Relaxed surfaces of Rh6CuIn3Ga2 (Cmmm)

Miller indices refer to the conventional cell with roughly a = 4.4 Å, b = 13.1 Å, c = 6.2 Å. A slab's termination, or an adsorbate's site, needn't be the most stable one. Unless it was free, the lattice is the bulk crystal's, which may come from another functional.

A (010) slab (2 Cu, 4 Ga, 6 In and 12 Rh atoms), relaxed in r2SCAN with the first 8 atoms held:
24
Lattice="4.3643 0 0 0 6.2399 0 0 0 25.3551" pbc="T T F"
Rh 0 1.642 11.484
Ga 2.182 3.12 11.544
Rh 0 4.597 11.484
In 2.182 0 11.625
Cu 0 0 13.73
Rh 2.182 1.616 13.73
In 0 3.12 13.73
Rh 2.182 4.624 13.73
In 2.182 3.12 6.91
Cu 2.182 0 7.328
Rh 0 1.581 7.317
Rh 0 4.659 7.317
Ga 0 3.12 9.314
In 0 0 9.356
Rh 2.182 1.673 9.406
Rh 2.182 4.567 9.406
In 2.182 0 15.858
Rh 0 1.625 15.947
Ga 2.182 3.12 15.884
Rh 0 4.615 15.947
Rh 2.182 1.679 17.968
Rh 2.182 4.561 17.968
Ga 0 3.12 18.089
In 0 0 18.345

A (100) slab (5 Cu, 10 Ga, 15 In and 30 Rh atoms), relaxed in r2SCAN:
60
Lattice="6.2399 0 0 0 13.1203 0 0 0 23.0686" pbc="T T F"
In 3.12 6.56 6.918
In 0 2.124 7.028
In 0 10.996 7.028
Ga 3.12 2.169 7.159
Ga 3.12 10.951 7.159
Rh 1.637 0 7.252
Rh 4.603 0 7.252
Rh 1.644 4.285 7.306
Rh 4.596 4.285 7.306
Cu 0 6.56 7.261
Rh 1.644 8.836 7.306
Rh 4.596 8.836 7.306
Cu 0 0 9.323
Rh 1.656 6.56 9.306
Rh 4.584 6.56 9.306
In 3.12 0 9.391
Rh 1.62 2.216 9.374
Rh 4.62 2.216 9.374
Ga 3.12 4.359 9.351
In 0 4.465 9.387
In 0 8.655 9.387
Ga 3.12 8.761 9.351
Rh 1.62 10.904 9.374
Rh 4.62 10.904 9.374
Rh 1.588 0 11.534
Rh 4.652 0 11.534
In 0 2.118 11.534
Ga 3.12 2.183 11.534
Rh 1.654 4.314 11.534
Rh 4.586 4.314 11.534
Cu 0 6.56 11.534
In 3.12 6.56 11.534
Rh 1.654 8.807 11.534
Rh 4.586 8.807 11.534
Ga 3.12 10.937 11.534
In 0 11.003 11.534
Cu 0 0 13.745
In 3.12 0 13.677
Rh 1.62 2.216 13.694
Rh 4.62 2.216 13.694
Ga 3.12 4.359 13.717
In 0 4.465 13.681
In 0 8.655 13.681
Ga 3.12 8.761 13.717
Rh 1.62 10.904 13.694
Rh 4.62 10.904 13.694
Rh 1.656 6.56 13.762
Rh 4.584 6.56 13.762
Rh 1.637 0 15.816
Rh 4.603 0 15.816
Rh 1.644 4.285 15.762
Rh 4.596 4.285 15.762
Cu 0 6.56 15.808
Rh 1.644 8.836 15.762
Rh 4.596 8.836 15.762
Ga 3.12 2.169 15.91
Ga 3.12 10.951 15.91
In 0 2.124 16.041
In 0 10.996 16.041
In 3.12 6.56 16.151

A (132) slab (5 Cu, 10 Ga, 15 In and 30 Rh atoms), relaxed in r2SCAN:
60
Lattice="9.2678 0 0 3.1022 8.7812 0 0 0 23.2969" pbc="T T F"
In 7.74 7.73 6.999
In 4.507 3.381 7.055
In 7.828 3.409 7.117
Rh 9.35 5.646 7.33
Ga 4.634 7.719 7.272
Ga 10.808 7.776 7.259
Rh 9.216 1.011 7.384
Rh 3.074 1.101 7.373
Rh 6.218 1.155 7.417
Cu 1.574 3.352 7.377
Rh 6.155 5.574 7.363
Rh 3.065 5.714 7.353
Ga 4.634 1.148 9.393
Ga 7.716 1.146 9.439
Rh 6.145 3.285 9.449
Rh 6.247 7.742 9.386
Rh 3.038 7.754 9.448
Rh 9.271 7.796 9.399
In 1.541 1.112 9.482
Rh 9.253 3.295 9.474
Cu 7.755 5.519 9.451
In 10.752 5.492 9.489
In 4.667 5.579 9.53
Rh 3.129 3.299 9.556
Rh 6.141 1.149 11.507
Rh 9.249 1.147 11.613
Rh 3.149 1.193 11.592
Ga 4.652 3.315 11.632
In 7.726 3.304 11.648
Cu 4.644 7.694 11.648
In 7.703 7.651 11.595
Ga 1.533 3.293 11.665
Rh 3.036 5.414 11.705
Rh 6.204 5.461 11.684
In 10.852 7.738 11.702
Rh 9.311 5.458 11.789
Rh 3.056 3.309 13.741
In 1.518 1.029 13.767
In 4.701 1.115 13.808
Cu 7.698 1.089 13.846
Rh 6.2 3.313 13.823
Rh 9.308 3.322 13.848
In 4.644 5.496 13.815
Rh 6.249 7.635 13.849
Ga 7.736 5.462 13.858
Ga 10.819 5.46 13.904
Rh 3.041 7.647 13.911
Rh 9.284 7.593 13.898
Rh 3.12 0.894 15.944
Rh 9.297 1.034 15.934
Cu 4.611 3.255 15.92
Rh 3.111 5.507 15.923
Rh 9.235 5.453 15.88
Rh 6.237 5.597 15.913
Rh 6.103 0.962 15.967
Ga 7.747 7.612 16.038
Ga 4.653 7.67 16.025
In 1.678 3.226 16.242
In 7.625 3.199 16.18
In 10.815 7.659 16.297

A (041) slab (4 Cu, 8 Ga, 12 In and 24 Rh atoms), relaxed in r2SCAN with the first 19 atoms held:
48
Lattice="4.3643 0 0 -2.1821 14.0989 0 0 0 26.2547" pbc="T T F"
Rh 2.182 10.006 10.976
In 0 0.98 11.264
Rh 0 6.077 11.448
In 0 11.337 11.676
Rh 2.182 2.499 11.903
In 2.182 7.596 12.087
Rh 2.182 12.668 12.375
Ga 0 3.779 12.644
Rh 0 8.984 12.977
Cu 2.182 0 13.127
Rh 2.182 5.115 13.278
Ga 2.182 10.32 13.611
Rh 0 1.431 13.879
In 0 6.503 14.167
Rh 0 11.6 14.352
In 2.182 2.762 14.579
Rh 2.182 8.022 14.806
In 2.182 13.119 14.991
Rh 0 4.093 15.279
Rh 2.182 12.054 7.441
Ga 0 13.226 7.849
In 2.182 9.494 8.24
Rh 2.182 4.611 8.379
In 0 6.071 8.534
Rh 0 0.477 8.633
In 2.182 2.067 8.999
Rh 0 10.982 9.078
Rh 2.182 7.22 9.544
Ga 2.182 12.314 9.826
Rh 0 3.465 10.074
Cu 0 8.568 10.191
Rh 0 13.722 10.407
Ga 2.182 4.796 10.755
Ga 0 9.286 15.513
Rh 2.182 0.378 15.856
Cu 2.182 5.535 16.073
Rh 2.182 10.617 16.115
Ga 0 1.77 16.429
Rh 0 6.892 16.72
Rh 2.182 3.11 17.177
In 0 12.069 17.25
In 2.182 8.045 17.735
Rh 2.182 13.564 17.663
Rh 0 9.562 17.925
In 0 4.597 18.011
Ga 2.182 0.859 18.413
Cu 2.182 10.89 18.595
Rh 0 2.03 18.805

A (010) slab (2 Cu, 4 Ga, 6 In and 12 Rh atoms), relaxed in RPBE with the first 12 atoms held:
24
Lattice="4.4445 0 0 0 6.36 0 0 0 25.5572" pbc="T T F"
In 0 0 5.745
Ga 0 3.18 6.012
Rh 2.222 1.714 6.144
Rh 2.222 4.646 6.144
Rh 0 1.66 8.199
Rh 0 4.7 8.199
In 2.222 0 8.294
Ga 2.222 3.18 8.265
Cu 0 0 10.459
Rh 2.222 1.653 10.459
In 0 3.18 10.459
Rh 2.222 4.707 10.459
In 2.222 0 12.61
Rh 0 1.692 12.744
Ga 2.222 3.18 12.706
Rh 0 4.668 12.744
In 0 0 14.908
Rh 2.222 1.707 14.865
Rh 2.222 4.653 14.865
Ga 0 3.18 14.956
Cu 2.222 0 16.992
Rh 0 1.619 16.98
Rh 0 4.741 16.98
In 2.222 3.18 17.421

A (010) slab with O added as an adsorbate (4 Cu, 8 Ga, 12 In, 1 O and 24 Rh atoms), relaxed in RPBE with the first 24 atoms held:
49
Lattice="4.4445 6.36 0 -4.4445 6.36 0 0 0 25.5572" pbc="T T F"
In -2.222 3.18 5.642
In 2.222 3.18 5.642
Rh 0 1.622 6.077
Rh 0 4.738 6.077
Cu -2.222 6.36 6.071
Cu 2.222 6.36 6.071
Rh 0 7.982 6.077
Rh 0 11.098 6.077
In 0 0 8.143
Ga 0 3.18 8.105
In 0 6.36 8.143
Ga 0 9.54 8.105
Rh -2.222 4.65 8.202
Rh 2.222 4.65 8.202
Rh -2.222 8.07 8.202
Rh 2.222 8.07 8.202
Rh 0 1.679 10.306
Rh 0 4.681 10.306
Rh 0 8.039 10.306
Rh 0 11.041 10.306
Ga -2.222 3.18 10.373
Ga 2.222 3.18 10.373
In -2.222 6.36 10.459
In 2.222 6.36 10.459
In -0.005 3.18 12.618
Rh -2.226 4.709 12.594
Rh 2.213 4.715 12.603
Cu -0.01 6.347 12.608
Cu 4.434 6.373 12.608
Rh -2.231 8.005 12.603
Rh 2.219 8.011 12.594
In -0.01 9.54 12.596
Ga 2.212 3.18 14.79
In -2.247 6.34 14.76
In 2.198 6.38 14.76
Rh -0.016 7.994 14.836
Ga 2.196 9.54 14.786
Rh -0.016 11.085 14.836
Rh -0.031 1.695 14.926
Rh -0.031 4.665 14.926
Rh -2.389 4.577 16.949
Rh 2.24 4.715 16.897
Rh -2.204 8.005 16.897
Rh 2.055 8.143 16.949
Ga -0.147 9.54 16.995
Ga 0.275 3.18 17.226
In -0.037 6.321 17.314
In 4.408 6.399 17.314
O -1.353 3.18 18.168

A (010) slab with O added as an adsorbate (4 Cu, 8 Ga, 12 In, 1 O and 24 Rh atoms), relaxed in RPBE with the first 24 atoms held:
49
Lattice="4.4445 6.36 0 -4.4445 6.36 0 0 0 25.5572" pbc="T T F"
In 0 0 5.745
In 0 6.36 5.745
Ga 0 3.18 6.012
Ga 0 9.54 6.012
Rh -2.222 4.646 6.144
Rh 2.222 4.646 6.144
Rh -2.222 8.074 6.144
Rh 2.222 8.074 6.144
Rh 0 1.66 8.199
Rh 0 4.7 8.199
Rh 0 8.02 8.199
Rh 0 11.06 8.199
Ga -2.222 3.18 8.265
Ga 2.222 3.18 8.265
In -2.222 6.36 8.294
In 2.222 6.36 8.294
Cu 0 0 10.459
In 0 3.18 10.459
Rh -2.222 4.707 10.459
Rh 2.222 4.707 10.459
Cu 0 6.36 10.459
Rh -2.222 8.013 10.459
Rh 2.222 8.013 10.459
In 0 9.54 10.459
In -2.21 6.36 12.614
In 2.227 6.36 12.607
Rh 0.013 1.691 12.73
Ga -2.214 3.192 12.698
Ga -2.214 9.528 12.698
Rh 0.013 11.029 12.73
Rh 0.008 4.682 12.765
Rh 0.008 8.038 12.765
Ga 0.019 3.156 14.913
Rh 2.269 4.627 14.853
Rh -2.238 4.673 14.887
In 4.434 6.36 14.889
Rh -2.238 8.047 14.887
Rh 2.269 8.093 14.853
Ga 0.019 9.564 14.913
In 0.016 6.36 14.961
Rh 0.033 4.6 16.941
Rh 0.033 8.12 16.941
Cu 2.144 6.36 16.972
Rh 0.062 1.489 17.117
Cu -2.027 6.36 17.098
Rh 0.062 11.231 17.117
In -2.164 3.121 17.439
In -2.164 9.599 17.439
O -3.66 6.36 18.224

A (010) slab with O2H added as an adsorbate (4 Cu, 8 Ga, 1 H, 12 In, 2 O and 24 Rh atoms), relaxed in RPBE with the first 24 atoms held:
51
Lattice="4.4445 6.36 0 -4.4445 6.36 0 0 0 25.5572" pbc="T T F"
In -2.222 3.18 5.642
In 2.222 3.18 5.642
Rh 0 1.622 6.077
Rh 0 4.738 6.077
Cu -2.222 6.36 6.071
Cu 2.222 6.36 6.071
Rh 0 7.982 6.077
Rh 0 11.098 6.077
In 0 0 8.143
Ga 0 3.18 8.105
In 0 6.36 8.143
Ga 0 9.54 8.105
Rh -2.222 4.65 8.202
Rh 2.222 4.65 8.202
Rh -2.222 8.07 8.202
Rh 2.222 8.07 8.202
Rh 0 1.679 10.306
Rh 0 4.681 10.306
Rh 0 8.039 10.306
Rh 0 11.041 10.306
Ga -2.222 3.18 10.373
Ga 2.222 3.18 10.373
In -2.222 6.36 10.459
In 2.222 6.36 10.459
Cu -0.003 0.008 12.603
In 0.001 3.18 12.599
Rh -2.224 4.711 12.59
Rh 2.221 4.717 12.61
Cu -0.003 6.352 12.603
Rh -2.223 8.003 12.61
Rh 2.221 8.009 12.59
In -0.008 9.54 12.605
Ga -2.197 3.18 14.781
Ga 2.163 3.18 14.834
In -2.22 6.343 14.768
In 2.224 6.377 14.768
Rh 0.015 8.002 14.846
Rh 0.016 11.079 14.846
Rh -0.007 1.656 14.852
Rh -0.007 4.704 14.852
Rh 2.248 4.679 16.913
Rh -2.197 8.042 16.913
Rh -2.285 4.555 16.955
Rh 2.159 8.164 16.954
Ga -0.105 9.54 16.97
In 0.002 0.058 17.266
In 0.002 6.302 17.266
O -1.231 3.178 18.052
Ga 0.718 3.18 18.34
O 0.891 3.184 20.172
H 0.021 3.201 20.607

A (010) slab with O2H added as an adsorbate (4 Cu, 8 Ga, 1 H, 12 In, 2 O and 24 Rh atoms), relaxed in RPBE with the first 24 atoms held:
51
Lattice="4.4445 6.36 0 -4.4445 6.36 0 0 0 25.5572" pbc="T T F"
In -2.222 3.18 5.642
In 2.222 3.18 5.642
Rh 0 1.622 6.077
Rh 0 4.738 6.077
Cu -2.222 6.36 6.071
Cu 2.222 6.36 6.071
Rh 0 7.982 6.077
Rh 0 11.098 6.077
In 0 0 8.143
Ga 0 3.18 8.105
In 0 6.36 8.143
Ga 0 9.54 8.105
Rh -2.222 4.65 8.202
Rh 2.222 4.65 8.202
Rh -2.222 8.07 8.202
Rh 2.222 8.07 8.202
Rh 0 1.679 10.306
Rh 0 4.681 10.306
Rh 0 8.039 10.306
Rh 0 11.041 10.306
Ga -2.222 3.18 10.373
Ga 2.222 3.18 10.373
In -2.222 6.36 10.459
In 2.222 6.36 10.459
In 0.007 3.189 12.618
Rh -2.218 4.702 12.591
Rh 2.228 4.713 12.598
Cu 0.005 6.344 12.612
Cu -4.436 6.364 12.605
Rh -2.216 8.013 12.598
Rh 2.233 8 12.606
In 0.006 9.54 12.596
In -2.208 6.347 14.737
Ga -2.215 3.177 14.779
In 2.236 6.345 14.773
Rh 0.022 8.017 14.843
Ga -2.207 9.547 14.795
Rh 0.015 1.663 14.878
Rh 0.033 4.676 14.948
Rh -0.014 11.063 14.859
Rh -2.232 4.654 16.88
Rh -2.201 8.056 16.87
Rh 2.22 8.054 16.902
Rh 2.381 4.619 16.961
Ga 0.051 9.528 17.031
Ga -0.071 3.128 17.116
In -4.406 6.367 17.329
In -0.012 6.379 17.299
O 0.844 4.312 18.565
H 1.929 3.129 19.654
O 1.299 3.831 19.919

A (010) slab with O2H added as an adsorbate (4 Cu, 8 Ga, 1 H, 12 In, 2 O and 24 Rh atoms), relaxed in RPBE with the first 24 atoms held:
51
Lattice="4.4445 6.36 0 -4.4445 6.36 0 0 0 25.5572" pbc="T T F"
In -2.222 3.18 5.642
In 2.222 3.18 5.642
Rh 0 1.622 6.077
Rh 0 4.738 6.077
Cu -2.222 6.36 6.071
Cu 2.222 6.36 6.071
Rh 0 7.982 6.077
Rh 0 11.098 6.077
In 0 0 8.143
Ga 0 3.18 8.105
In 0 6.36 8.143
Ga 0 9.54 8.105
Rh -2.222 4.65 8.202
Rh 2.222 4.65 8.202
Rh -2.222 8.07 8.202
Rh 2.222 8.07 8.202
Rh 0 1.679 10.306
Rh 0 4.681 10.306
Rh 0 8.039 10.306
Rh 0 11.041 10.306
Ga -2.222 3.18 10.373
Ga 2.222 3.18 10.373
In -2.222 6.36 10.459
In 2.222 6.36 10.459
Cu 0.005 0.011 12.609
In 0.007 3.166 12.612
Rh -2.208 4.72 12.606
Rh 2.225 4.709 12.602
Cu 0.007 6.361 12.598
Rh -2.218 8.006 12.598
Rh 2.221 8.014 12.598
In 0.004 9.55 12.599
In 2.228 6.369 14.749
Ga -2.221 3.182 14.771
In -2.212 6.372 14.775
Ga -2.207 9.524 14.805
Rh 0.035 1.668 14.929
Rh 0.018 4.703 14.855
Rh -0.029 8.029 14.853
Rh 0.011 11.073 14.861
Rh 2.223 4.633 16.891
Rh -2.222 4.652 16.883
Rh 2.235 8.08 16.878
Rh -2.061 8.049 17.006
Ga 0.046 9.537 17.044
Ga -0.043 3.213 17.068
In 0.062 6.345 17.307
In 4.409 6.345 17.327
O -3.111 7.623 18.843
O 0.66 2.524 19.334
H -0.059 2.147 19.883

A (010) slab with O2H added as an adsorbate (4 Cu, 8 Ga, 1 H, 12 In, 2 O and 24 Rh atoms), relaxed in RPBE with the first 24 atoms held:
51
Lattice="4.4445 6.36 0 -4.4445 6.36 0 0 0 25.5572" pbc="T T F"
In -2.222 3.18 5.642
In 2.222 3.18 5.642
Rh 0 1.622 6.077
Rh 0 4.738 6.077
Cu -2.222 6.36 6.071
Cu 2.222 6.36 6.071
Rh 0 7.982 6.077
Rh 0 11.098 6.077
In 0 0 8.143
Ga 0 3.18 8.105
In 0 6.36 8.143
Ga 0 9.54 8.105
Rh -2.222 4.65 8.202
Rh 2.222 4.65 8.202
Rh -2.222 8.07 8.202
Rh 2.222 8.07 8.202
Rh 0 1.679 10.306
Rh 0 4.681 10.306
Rh 0 8.039 10.306
Rh 0 11.041 10.306
Ga -2.222 3.18 10.373
Ga 2.222 3.18 10.373
In -2.222 6.36 10.459
In 2.222 6.36 10.459
Cu -0.012 0.018 12.61
In -0.011 3.18 12.635
Rh -2.224 4.708 12.591
Rh 2.212 4.707 12.591
Cu -0.011 6.334 12.618
Rh -2.231 8.009 12.591
Rh 2.212 8.01 12.592
In -0.009 9.55 12.594
In 2.189 6.347 14.746
In -2.24 6.357 14.744
Ga 2.196 3.172 14.771
Rh 0.002 8.015 14.813
Ga 2.191 9.541 14.805
Rh -0.003 11.083 14.845
Rh -0.048 1.667 14.934
Rh -0.055 4.635 14.994
Rh 2.215 4.629 16.866
Rh -2.413 4.672 16.912
Rh -2.152 8.055 16.859
Rh 2.071 8.071 16.891
Ga -0.054 9.534 17.005
In 4.428 6.339 17.346
In -0.006 6.377 17.287
Ga 0.122 3.151 17.403
O -0.787 1.733 18.348
O -0.831 4.528 18.585
H -1.221 4.182 19.409

A (132) slab (4 Cu, 8 Ga, 12 In and 24 Rh atoms), relaxed in RPBE:
48
Lattice="9.4363 0 0 3.1563 8.9457 0 0 0 21.2397" pbc="T T F"
In 4.581 3.452 7.033
In 7.88 7.882 6.974
In 7.974 3.482 7.109
Ga 11.006 7.938 7.244
Rh 9.524 5.768 7.342
Rh 3.143 5.862 7.334
Ga 4.735 7.892 7.254
Rh 9.394 1.044 7.427
Rh 3.143 1.128 7.419
Rh 6.336 1.173 7.447
Cu 1.633 3.423 7.373
Rh 6.263 5.686 7.359
Rh 6.36 7.877 9.419
Rh 9.438 7.928 9.431
Ga 4.713 1.154 9.48
Ga 7.861 1.164 9.514
Rh 6.233 3.338 9.47
Rh 9.448 3.345 9.497
Cu 7.878 5.611 9.495
In 10.997 5.584 9.516
Rh 3.113 7.901 9.481
In 1.59 1.121 9.585
In 4.76 5.674 9.573
Rh 3.205 3.342 9.651
Rh 6.232 1.179 11.589
Rh 9.425 1.176 11.743
Ga 1.575 3.358 11.726
In 7.846 3.401 11.655
In 7.832 7.793 11.666
Cu 4.715 7.856 11.745
In 11.032 7.883 11.723
Rh 3.203 1.183 11.77
Ga 4.723 3.367 11.76
Rh 3.155 5.539 11.809
Rh 6.233 5.59 11.821
Rh 9.48 5.566 11.759
Rh 3.1 3.348 13.792
Rh 6.294 3.394 13.821
Rh 9.479 3.477 13.813
Cu 7.803 1.099 13.867
Rh 9.449 7.605 13.905
Rh 3.069 7.699 13.897
Rh 6.33 7.782 13.881
Ga 11.023 5.529 13.995
Ga 7.858 5.576 13.985
In 1.462 1.04 14.131
In 4.855 1.07 14.206
In 4.713 5.586 14.266

A (132) slab with O added as an adsorbate (4 Cu, 8 Ga, 12 In, 1 O and 24 Rh atoms), relaxed in RPBE with the first 24 atoms held:
49
Lattice="9.4363 0 0 3.1563 8.9457 0 0 0 21.2397" pbc="T T F"
In 7.88 7.882 5.724
In 4.581 3.452 5.783
In 7.974 3.482 5.859
Ga 4.735 7.892 6.004
Ga 11.006 7.938 5.994
Cu 1.633 3.423 6.123
Rh 6.263 5.686 6.109
Rh 9.524 5.768 6.092
Rh 3.143 5.862 6.084
Rh 9.394 1.044 6.177
Rh 3.143 1.128 6.169
Rh 6.336 1.173 6.197
Ga 4.713 1.154 8.23
Rh 6.233 3.338 8.22
Rh 9.448 3.345 8.247
Cu 7.878 5.611 8.245
Rh 3.113 7.901 8.231
Rh 6.36 7.877 8.169
Rh 9.438 7.928 8.181
In 1.59 1.121 8.335
Ga 7.861 1.164 8.264
In 10.997 5.584 8.266
In 4.76 5.674 8.323
Rh 3.205 3.342 8.401
Rh 6.226 1.174 10.349
In 7.846 3.416 10.382
In 7.847 7.787 10.403
Rh 3.215 1.178 10.495
Rh 9.445 1.169 10.489
Ga 1.577 3.343 10.482
Ga 4.736 3.377 10.49
Cu 4.712 7.867 10.518
In 11.044 7.888 10.466
Rh 3.135 5.553 10.594
Rh 6.236 5.609 10.561
Rh 9.524 5.577 10.603
Rh 3.153 3.336 12.523
Cu 7.797 1.204 12.606
Rh 9.401 3.409 12.562
Rh 6.305 3.451 12.559
Rh 6.37 7.799 12.622
Ga 7.886 5.608 12.729
Rh 9.479 7.796 12.696
Rh 3.043 7.862 12.693
In 1.51 1.091 12.888
Ga 11.011 5.269 12.897
In 4.847 1.145 12.98
In 4.699 5.643 12.984
O 10.998 6.939 13.819

A (132) slab with O added as an adsorbate (4 Cu, 8 Ga, 12 In, 1 O and 24 Rh atoms), relaxed in RPBE with the first 24 atoms held:
49
Lattice="9.4363 0 0 3.1563 8.9457 0 0 0 21.2397" pbc="T T F"
In 7.88 7.882 5.724
In 4.581 3.452 5.783
In 7.974 3.482 5.859
Ga 4.735 7.892 6.004
Ga 11.006 7.938 5.994
Cu 1.633 3.423 6.123
Rh 6.263 5.686 6.109
Rh 9.524 5.768 6.092
Rh 3.143 5.862 6.084
Rh 9.394 1.044 6.177
Rh 3.143 1.128 6.169
Rh 6.336 1.173 6.197
Ga 4.713 1.154 8.23
Rh 6.233 3.338 8.22
Rh 9.448 3.345 8.247
Cu 7.878 5.611 8.245
Rh 3.113 7.901 8.231
Rh 6.36 7.877 8.169
Rh 9.438 7.928 8.181
In 1.59 1.121 8.335
Ga 7.861 1.164 8.264
In 10.997 5.584 8.266
In 4.76 5.674 8.323
Rh 3.205 3.342 8.401
Rh 6.222 1.188 10.343
In 7.845 3.397 10.406
In 7.835 7.781 10.42
Rh 3.218 1.175 10.505
Rh 9.421 1.174 10.514
Ga 1.58 3.349 10.466
Ga 4.742 3.362 10.513
Rh 9.484 5.556 10.499
Cu 4.708 7.847 10.485
In 11.024 7.894 10.491
Rh 3.153 5.53 10.554
Rh 6.222 5.565 10.578
Rh 3.125 3.303 12.521
Rh 6.341 3.397 12.626
Rh 9.507 3.472 12.553
Rh 3.074 7.663 12.648
Rh 6.319 7.743 12.623
Cu 7.888 1.052 12.732
Ga 7.841 5.535 12.724
Ga 11.05 5.492 12.736
Rh 9.44 7.501 12.67
In 1.455 1.005 12.875
In 4.731 0.973 13.032
In 4.717 5.554 13.007
O 6.542 1.779 13.893

A (132) slab with O2H added as an adsorbate (4 Cu, 8 Ga, 1 H, 12 In, 2 O and 24 Rh atoms), relaxed in RPBE with the first 24 atoms held:
51
Lattice="9.4363 0 0 3.1563 8.9457 0 0 0 21.2397" pbc="T T F"
In 7.88 7.882 5.724
In 4.581 3.452 5.783
In 7.974 3.482 5.859
Ga 4.735 7.892 6.004
Ga 11.006 7.938 5.994
Cu 1.633 3.423 6.123
Rh 6.263 5.686 6.109
Rh 9.524 5.768 6.092
Rh 3.143 5.862 6.084
Rh 9.394 1.044 6.177
Rh 3.143 1.128 6.169
Rh 6.336 1.173 6.197
Ga 4.713 1.154 8.23
Rh 6.233 3.338 8.22
Rh 9.448 3.345 8.247
Cu 7.878 5.611 8.245
Rh 3.113 7.901 8.231
Rh 6.36 7.877 8.169
Rh 9.438 7.928 8.181
In 1.59 1.121 8.335
Ga 7.861 1.164 8.264
In 10.997 5.584 8.266
In 4.76 5.674 8.323
Rh 3.205 3.342 8.401
Rh 6.245 1.181 10.365
In 7.853 3.396 10.414
In 7.842 7.79 10.408
Rh 3.213 1.184 10.501
Rh 9.456 1.192 10.524
Ga 1.557 3.361 10.487
Ga 4.722 3.367 10.501
Rh 9.493 5.55 10.52
Cu 4.715 7.852 10.493
In 11.043 7.901 10.473
Rh 3.156 5.533 10.556
Rh 6.239 5.59 10.564
Rh 3.074 3.326 12.527
Rh 6.264 3.407 12.554
Rh 9.435 3.564 12.63
Rh 9.459 7.625 12.64
Rh 3.063 7.66 12.644
Rh 6.346 7.75 12.623
Cu 7.756 1.082 12.688
Ga 11.018 5.536 12.747
Ga 7.854 5.603 12.739
In 1.528 0.976 12.879
In 4.847 1.064 12.954
In 4.702 5.57 13.012
O 9.149 1.938 14.062
O 9.074 2.25 15.558
H 8.207 2.7 15.579

A (132) slab with O2H added as an adsorbate (4 Cu, 8 Ga, 1 H, 12 In, 2 O and 24 Rh atoms), relaxed in RPBE with the first 24 atoms held:
51
Lattice="9.4363 0 0 3.1563 8.9457 0 0 0 21.2397" pbc="T T F"
In 7.88 7.882 5.724
In 4.581 3.452 5.783
In 7.974 3.482 5.859
Ga 4.735 7.892 6.004
Ga 11.006 7.938 5.994
Cu 1.633 3.423 6.123
Rh 6.263 5.686 6.109
Rh 9.524 5.768 6.092
Rh 3.143 5.862 6.084
Rh 9.394 1.044 6.177
Rh 3.143 1.128 6.169
Rh 6.336 1.173 6.197
Ga 4.713 1.154 8.23
Rh 6.233 3.338 8.22
Rh 9.448 3.345 8.247
Cu 7.878 5.611 8.245
Rh 3.113 7.901 8.231
Rh 6.36 7.877 8.169
Rh 9.438 7.928 8.181
In 1.59 1.121 8.335
Ga 7.861 1.164 8.264
In 10.997 5.584 8.266
In 4.76 5.674 8.323
Rh 3.205 3.342 8.401
Rh 6.231 1.181 10.372
In 7.849 3.394 10.398
In 7.855 7.799 10.43
Rh 3.204 1.18 10.496
Rh 9.42 1.17 10.503
Ga 1.573 3.352 10.465
Ga 4.736 3.376 10.497
Rh 9.48 5.571 10.522
Cu 4.717 7.857 10.487
In 11.027 7.886 10.496
Rh 3.157 5.535 10.551
Rh 6.248 5.606 10.554
Rh 3.107 3.347 12.525
Rh 9.485 3.449 12.547
Rh 6.3 3.407 12.556
Rh 3.112 7.652 12.636
Rh 6.342 7.789 12.624
Cu 7.912 1.101 12.707
Ga 7.862 5.547 12.721
Ga 11.042 5.488 12.736
Rh 9.48 7.498 12.728
In 1.464 1.031 12.875
In 4.781 1.12 12.955
In 4.738 5.567 13.013
O 6.639 0.21 14.112
H 10.734 8.259 15.559
O 9.991 8.893 15.607

A (132) slab with O2H added as an adsorbate (4 Cu, 8 Ga, 1 H, 12 In, 2 O and 24 Rh atoms), relaxed in RPBE with the first 24 atoms held:
51
Lattice="9.4363 0 0 3.1563 8.9457 0 0 0 21.2397" pbc="T T F"
In 7.88 7.882 5.724
In 4.581 3.452 5.783
In 7.974 3.482 5.859
Ga 4.735 7.892 6.004
Ga 11.006 7.938 5.994
Cu 1.633 3.423 6.123
Rh 6.263 5.686 6.109
Rh 9.524 5.768 6.092
Rh 3.143 5.862 6.084
Rh 9.394 1.044 6.177
Rh 3.143 1.128 6.169
Rh 6.336 1.173 6.197
Ga 4.713 1.154 8.23
Rh 6.233 3.338 8.22
Rh 9.448 3.345 8.247
Cu 7.878 5.611 8.245
Rh 3.113 7.901 8.231
Rh 6.36 7.877 8.169
Rh 9.438 7.928 8.181
In 1.59 1.121 8.335
Ga 7.861 1.164 8.264
In 10.997 5.584 8.266
In 4.76 5.674 8.323
Rh 3.205 3.342 8.401
Rh 6.245 1.171 10.353
In 7.836 3.404 10.403
In 7.849 7.79 10.434
Rh 3.21 1.158 10.495
Rh 9.414 1.177 10.479
Ga 1.574 3.342 10.461
Ga 4.729 3.365 10.488
Rh 9.466 5.575 10.514
Cu 4.679 7.849 10.548
In 11.041 7.88 10.484
Rh 3.165 5.543 10.562
Rh 6.232 5.608 10.568
Rh 3.118 3.292 12.512
Rh 9.481 3.419 12.541
Rh 6.256 3.395 12.555
Rh 6.352 7.752 12.649
Cu 7.83 1.207 12.664
Ga 11.041 5.388 12.702
Ga 7.856 5.525 12.745
Rh 9.523 7.484 12.728
Rh 2.961 7.634 12.752
In 1.472 0.984 12.853
In 4.862 1.04 12.935
In 4.697 5.574 13.025
O 10.931 8.567 14.057
O 10.982 8.7 15.608
H 10.939 7.753 15.847
